Relaxed structures: Fm-3m KCl(100) on R-3c Al2O3(01-12)

5 cells of KCl(100) on 4 of Al2O3(01-12), with [031] along [2-1-10]; the film is strained by +3.7% and −3.7% in the plane and +0.3% along its normal. The learned potential PET-MAD placed the film on the substrate, for up to three pairs of terminations. DFT then relaxed up to 6 Å on each side of the interface, with the rest of the substrate held and the rest of the film rigid, and the same atoms of each slab alone.

The interface (80 Al, 30 Cl, 30 K and 120 O atoms), relaxed in r2SCAN+rVV10:
260
Lattice="9.4981 0 0 0 10.229 0 0 0 48" pbc="T T F"
O 3.141 1.017 7.031
O 7.89 1.017 7.031
O 3.984 3.575 7.033
O 8.733 3.575 7.033
O 3.141 6.132 7.031
O 7.89 6.132 7.031
O 3.984 8.689 7.033
O 8.733 8.689 7.033
Al 4.614 0.123 7.44
Al 9.363 0.123 7.44
Al 2.51 2.68 7.44
Al 7.259 2.68 7.44
Al 4.614 5.237 7.44
Al 9.363 5.237 7.44
Al 2.51 7.795 7.44
Al 7.259 7.795 7.44
O 0.93 1.597 7.946
O 5.679 1.597 7.946
O 1.445 4.154 7.946
O 6.194 4.154 7.946
O 0.93 6.712 7.946
O 5.679 6.712 7.946
O 1.445 9.268 7.946
O 6.194 9.268 7.946
Al 2.357 0.474 8.721
Al 7.106 0.474 8.721
Al 0.018 3.032 8.722
Al 4.768 3.032 8.722
Al 2.357 5.589 8.721
Al 7.106 5.589 8.721
Al 0.018 8.146 8.722
Al 4.768 8.146 8.722
O 3.11 2.291 9.17
O 7.859 2.291 9.17
O 4.014 4.849 9.171
O 8.763 4.849 9.171
O 3.11 7.406 9.17
O 7.859 7.406 9.17
O 4.014 9.964 9.171
O 8.763 9.964 9.171
O 1.638 0.562 10.447
O 6.387 0.562 10.447
O 0.736 3.118 10.447
O 5.485 3.118 10.447
O 1.638 5.676 10.447
O 6.387 5.676 10.447
O 0.736 8.232 10.447
O 5.485 8.232 10.447
Al 2.376 2.348 10.833
Al 7.125 2.348 10.833
Al 4.748 4.905 10.834
Al 9.497 4.905 10.834
Al 2.376 7.463 10.833
Al 7.125 7.463 10.833
Al 4.748 10.02 10.834
Al 9.497 10.02 10.834
O 3.829 1.233 11.541
O 8.578 1.233 11.541
O 3.295 3.791 11.541
O 8.044 3.791 11.541
O 3.829 6.348 11.541
O 8.578 6.348 11.541
O 3.295 8.905 11.541
O 8.044 8.905 11.541
Al 2.375 0.119 12.249
Al 7.124 0.119 12.249
Al 0 2.676 12.249
Al 4.749 2.676 12.249
Al 2.375 5.233 12.249
Al 7.124 5.233 12.249
Al 0 7.79 12.249
Al 4.749 7.79 12.249
O 1.647 1.909 12.604
O 6.396 1.909 12.604
O 0.727 4.466 12.604
O 5.476 4.466 12.604
O 1.647 7.023 12.604
O 6.396 7.023 12.604
O 0.727 9.58 12.604
O 5.476 9.58 12.604
O 3.102 0.206 13.949
O 7.851 0.206 13.949
O 4.022 2.763 13.949
O 8.771 2.763 13.949
O 3.102 5.32 13.949
O 7.851 5.32 13.949
O 4.022 7.878 13.949
O 8.771 7.878 13.949
Al 2.375 1.996 14.305
Al 7.124 1.996 14.305
Al 0 4.553 14.305
Al 4.749 4.553 14.305
Al 2.375 7.11 14.305
Al 7.124 7.11 14.305
Al 0 9.668 14.305
Al 4.749 9.668 14.305
O 0.92 0.881 15.012
O 5.669 0.881 15.012
O 1.454 3.438 15.012
O 6.203 3.438 15.012
O 0.92 5.995 15.012
O 5.669 5.995 15.012
O 1.454 8.553 15.012
O 6.203 8.553 15.012
Al 0 2.323 15.721
Al 4.749 2.323 15.721
Al 2.375 4.881 15.721
Al 7.124 4.881 15.721
Al 0 7.438 15.721
Al 4.749 7.438 15.721
Al 2.375 9.995 15.721
Al 7.124 9.995 15.721
O 3.102 1.556 16.076
O 7.851 1.556 16.076
O 4.022 4.114 16.076
O 8.771 4.114 16.076
O 3.102 6.671 16.076
O 7.851 6.671 16.076
O 4.022 9.228 16.076
O 8.771 9.228 16.076
O 0.727 2.411 17.421
O 5.476 2.411 17.421
O 1.647 4.968 17.421
O 6.396 4.968 17.421
O 0.727 7.525 17.421
O 5.476 7.525 17.421
O 1.647 10.082 17.421
O 6.396 10.082 17.421
Al 2.375 1.643 17.776
Al 7.124 1.643 17.776
Al 0 4.201 17.776
Al 4.749 4.201 17.776
Al 2.375 6.758 17.776
Al 7.124 6.758 17.776
Al 0 9.315 17.776
Al 4.749 9.315 17.776
O 3.828 0.523 18.477
O 8.58 0.529 18.457
O 3.289 3.087 18.469
O 8.042 3.084 18.458
O 3.827 5.641 18.481
O 8.581 5.647 18.465
O 3.296 8.198 18.482
O 8.05 8.197 18.471
Al 0.009 1.967 19.168
Al 4.746 1.971 19.168
Al 2.372 4.535 19.201
Al 7.117 4.524 19.158
Al 0.006 7.08 19.204
Al 4.741 7.079 19.206
Al 2.381 9.636 19.207
Al 7.121 9.629 19.16
O 1.642 1.19 19.583
O 6.387 1.196 19.556
O 0.733 3.76 19.566
O 5.47 3.759 19.56
O 1.644 6.317 19.595
O 6.397 6.32 19.562
O 0.746 8.867 19.59
O 5.479 8.866 19.58
O 4.005 2.025 20.827
O 8.766 2.023 20.817
O 7.877 4.577 20.795
O 7.891 9.703 20.8
O 3.058 4.575 20.887
O 4.022 7.13 20.894
O 8.789 7.148 20.886
O 3.094 9.686 20.903
Al 7.132 1.284 21.242
Al 2.37 1.265 21.307
Al 0.037 3.884 21.285
Al 4.691 3.86 21.267
Al 7.132 6.406 21.271
Al 0.059 8.926 21.32
Al 4.726 8.89 21.307
Al 2.362 6.38 21.354
O 5.693 0.132 22.039
O 1.427 2.708 22.049
O 6.19 2.693 21.992
O 5.672 5.245 21.985
O 6.205 7.826 22.05
O 0.951 0.171 22.122
O 0.908 5.295 22.11
O 1.45 7.843 22.163
Al 7.2 4.179 22.446
Al 7.242 9.308 22.447
Al 4.684 1.649 22.501
Al 9.375 1.666 22.515
Al 4.692 6.686 22.722
Al 9.344 6.76 22.744
Al 2.512 9.325 22.737
Al 2.442 4.173 22.751
O 7.914 0.736 22.942
O 8.67 3.303 22.95
O 7.845 5.822 22.94
O 3.22 0.783 23.005
O 4.005 3.292 22.989
O 3.136 5.857 23.015
O 4.023 8.407 23.044
O 8.689 8.469 22.985
Cl 1.471 3.85 25.003
Cl 5.493 6.182 25.023
K 5.261 9.108 25.263
K 8.884 9.962 25.298
K 3.565 2.043 25.447
K 7.995 4.327 25.423
Cl 9.263 6.96 25.442
Cl 2.266 9.511 25.413
K 2.598 6.549 25.475
Cl 6.446 1.625 25.585
Cl 0.012 0.393 28.417
K 1.042 3.478 28.425
K 4.919 5.503 28.392
K 8.668 7.483 28.419
Cl 5.759 8.603 28.351
Cl 3.827 2.421 28.506
Cl 7.713 4.456 28.519
K 2.839 9.564 28.521
K 6.688 1.437 28.563
Cl 2.078 6.486 28.55
K 0.08 0.38 31.589
Cl 6.729 1.402 31.589
K 3.88 2.425 31.589
Cl 1.03 3.448 31.589
K 7.679 4.471 31.589
Cl 4.83 5.494 31.589
K 1.98 6.517 31.589
Cl 8.629 7.54 31.589
K 5.779 8.563 31.589
Cl 2.93 9.586 31.589
Cl 0.08 0.38 34.719
K 6.729 1.402 34.719
Cl 3.88 2.425 34.719
K 1.03 3.448 34.719
Cl 7.679 4.471 34.719
K 4.83 5.494 34.719
Cl 1.98 6.517 34.719
K 8.629 7.54 34.719
Cl 5.779 8.563 34.719
K 2.93 9.586 34.719
K 0.092 0.387 37.85
Cl 6.726 1.397 37.848
K 3.891 2.433 37.85
Cl 1.027 3.443 37.848
K 7.69 4.479 37.85
Cl 4.827 5.489 37.848
K 1.992 6.525 37.85
Cl 8.626 7.535 37.848
K 5.791 8.571 37.85
Cl 2.927 9.581 37.848
Cl 0.081 0.375 40.975
K 6.731 1.401 40.957
Cl 3.88 2.421 40.975
K 1.032 3.447 40.957
Cl 7.679 4.466 40.975
K 4.831 5.493 40.957
Cl 1.98 6.512 40.975
K 8.63 7.539 40.957
Cl 5.78 8.558 40.975
K 2.931 9.584 40.957

The strained slab of Fm-3m KCl(100) alone (30 Cl and 30 K atoms), relaxed in r2SCAN+rVV10:
60
Lattice="9.4981 0 0 0 10.229 0 0 0 28.8" pbc="T T F"
K 0.075 0.381 6.613
Cl 6.723 1.402 6.585
K 3.874 2.426 6.613
Cl 1.022 3.447 6.587
K 7.671 4.471 6.617
Cl 4.821 5.497 6.585
K 1.969 6.511 6.612
Cl 8.621 7.537 6.587
K 5.78 8.574 6.614
Cl 2.921 9.581 6.584
Cl 0.072 0.376 9.707
K 6.722 1.4 9.704
Cl 3.87 2.42 9.706
K 1.023 3.446 9.708
Cl 7.669 4.466 9.709
K 4.821 5.491 9.702
Cl 1.969 6.512 9.709
K 8.622 7.537 9.705
Cl 5.771 8.56 9.709
K 2.923 9.581 9.704
K 0.069 0.378 12.83
Cl 6.718 1.401 12.83
K 3.868 2.424 12.83
Cl 1.019 3.447 12.83
K 7.667 4.47 12.83
Cl 4.818 5.492 12.83
K 1.968 6.515 12.83
Cl 8.617 7.538 12.83
K 5.768 8.561 12.83
Cl 2.918 9.584 12.83
Cl 0.069 0.378 15.96
K 6.718 1.401 15.96
Cl 3.868 2.424 15.96
K 1.019 3.447 15.96
Cl 7.667 4.47 15.96
K 4.818 5.492 15.96
Cl 1.968 6.515 15.96
K 8.617 7.538 15.96
Cl 5.768 8.561 15.96
K 2.918 9.584 15.96
K 0.08 0.386 19.091
Cl 6.715 1.396 19.089
K 3.88 2.432 19.091
Cl 1.016 3.442 19.089
K 7.679 4.478 19.091
Cl 4.815 5.487 19.089
K 1.98 6.523 19.091
Cl 8.614 7.533 19.089
K 5.779 8.569 19.091
Cl 2.915 9.579 19.089
Cl 0.069 0.373 22.216
K 6.719 1.4 22.197
Cl 3.868 2.419 22.216
K 1.02 3.445 22.197
Cl 7.668 4.465 22.216
K 4.819 5.491 22.197
Cl 1.969 6.511 22.216
K 8.619 7.537 22.197
Cl 5.768 8.557 22.216
K 2.92 9.583 22.197
